Relaxed surfaces of LuTaCaN3 (C2/m)

Miller indices refer to the conventional cell with roughly a = 5.6 Å, b = 9.6 Å, c = 5.8 Å, beta = 108.7°. A slab's termination, or an adsorbate's site, needn't be the most stable one. Unless it was free, the lattice is the bulk crystal's, which may come from another functional.

A (131) slab (10 Ca, 10 Lu, 30 N and 10 Ta atoms), relaxed in r2SCAN:
60
Lattice="7.3459 0 0 3.0598 8.7405 0 0 0 24.7691" pbc="T T F"
Ca 3.65 3.57 7.611
Ca 9.622 6.554 7.626
N 7.147 7.369 7.686
N 0.079 0.098 7.778
N 2.705 1.287 7.766
N 8.698 4.1 7.777
Lu 6.625 5.059 7.778
Lu 5.112 0.72 7.863
N 6.018 2.81 7.852
N 4.531 5.973 7.932
Ta 8.041 2.155 8.019
Ta 5.247 8.013 8.028
N 7.982 2.201 9.951
N 3.817 3.719 10.045
N 6.551 4.982 9.979
N 5.197 7.923 9.987
N 5.218 0.811 10.1
Lu 1.561 4.392 10.111
Ta 4.451 5.725 10.072
N 2.428 6.483 10.121
Ca 7.5 7.241 10.103
Lu 10.353 8.664 10.129
Ca 2.982 1.492 10.156
Ta 5.82 2.927 10.153
N 4.44 5.905 12.214
Ta 5.227 0.796 12.346
N 5.929 2.834 12.308
N 10.343 8.663 12.344
Ca 0.849 2.202 12.395
Lu 3.791 3.658 12.385
Ca 6.732 5.114 12.374
Ta 2.355 6.52 12.423
N 7.644 7.393 12.425
Lu 5.321 8.028 12.385
N 1.652 4.482 12.461
N 3.142 1.411 12.555
N 5.153 0.833 14.649
Ta 1.761 4.389 14.616
Ca 4.599 5.824 14.613
Lu 7.634 7.392 14.641
Ca 0.081 0.075 14.666
Ta 3.13 1.591 14.697
Lu 6.02 2.923 14.658
N 3.764 3.597 14.724
N 2.363 6.505 14.669
N 1.03 2.333 14.79
N 6.945 5.115 14.818
N 5.444 8.133 14.782
Ta 5.394 8.043 16.741
N 3.05 1.343 16.837
Ta 6.886 5.161 16.75
N 8.909 4.506 16.917
Lu 2.469 6.595 16.906
Lu 0.956 2.257 16.991
N 6.23 3.216 16.992
N 4.876 6.029 17.003
N 7.502 7.218 16.991
Ca 5.305 0.762 17.143
N 3.495 8.688 17.084
Ca 3.931 3.746 17.158

A (10-1) slab (10 Ca, 10 Lu, 30 N and 10 Ta atoms), relaxed in r2SCAN:
60
Lattice="6.62 0 0 0 9.6813 0 0 0 24.7969" pbc="T T F"
Ca 3.293 3.259 7.624
Ca 3.293 6.422 7.624
N 5.147 1.74 7.69
N 1.365 4.841 7.74
N 5.147 7.941 7.69
Lu 0.001 0 7.799
Lu 3.273 0 7.817
N 5.206 4.841 7.84
N 1.577 1.657 7.914
N 1.577 8.024 7.914
Ta 6.581 3.233 8.005
Ta 6.581 6.448 8.005
N 0.011 3.204 9.948
N 0.011 6.478 9.948
N 3.105 0 10.011
N 0.174 0 10.058
Ta 1.677 1.602 10.112
Ca 4.907 1.59 10.131
Lu 1.643 4.841 10.132
Lu 4.793 4.841 10.136
Ta 1.677 8.079 10.112
Ca 4.907 8.091 10.131
N 3.168 3.19 10.166
N 3.168 6.491 10.166
N 1.62 1.641 12.248
N 1.62 8.04 12.248
Lu 3.206 0 12.398
Lu 6.516 0 12.398
Ta 3.206 3.206 12.398
Ca 6.516 3.252 12.398
N 1.737 4.841 12.392
N 4.674 4.841 12.405
Ca 6.516 6.429 12.398
Ta 3.206 6.476 12.398
N 4.791 1.641 12.549
N 4.791 8.04 12.549
N 3.243 3.19 14.631
N 3.243 6.491 14.631
N 6.237 0 14.739
Ca 1.504 1.59 14.666
Ta 4.735 1.602 14.685
Lu 1.619 4.841 14.661
Lu 4.769 4.841 14.665
Ca 1.504 8.091 14.666
Ta 4.735 8.079 14.685
N 3.306 0 14.786
N 6.401 3.204 14.849
N 6.401 6.478 14.849
Ta 6.45 3.233 16.792
Ta 6.45 6.448 16.792
N 4.834 1.657 16.883
N 4.834 8.024 16.883
Lu 3.138 0 16.98
Lu 6.41 0 16.998
N 1.205 4.841 16.957
N 1.264 1.74 17.107
N 5.046 4.841 17.057
N 1.264 7.941 17.107
Ca 3.118 3.259 17.173
Ca 3.118 6.422 17.173
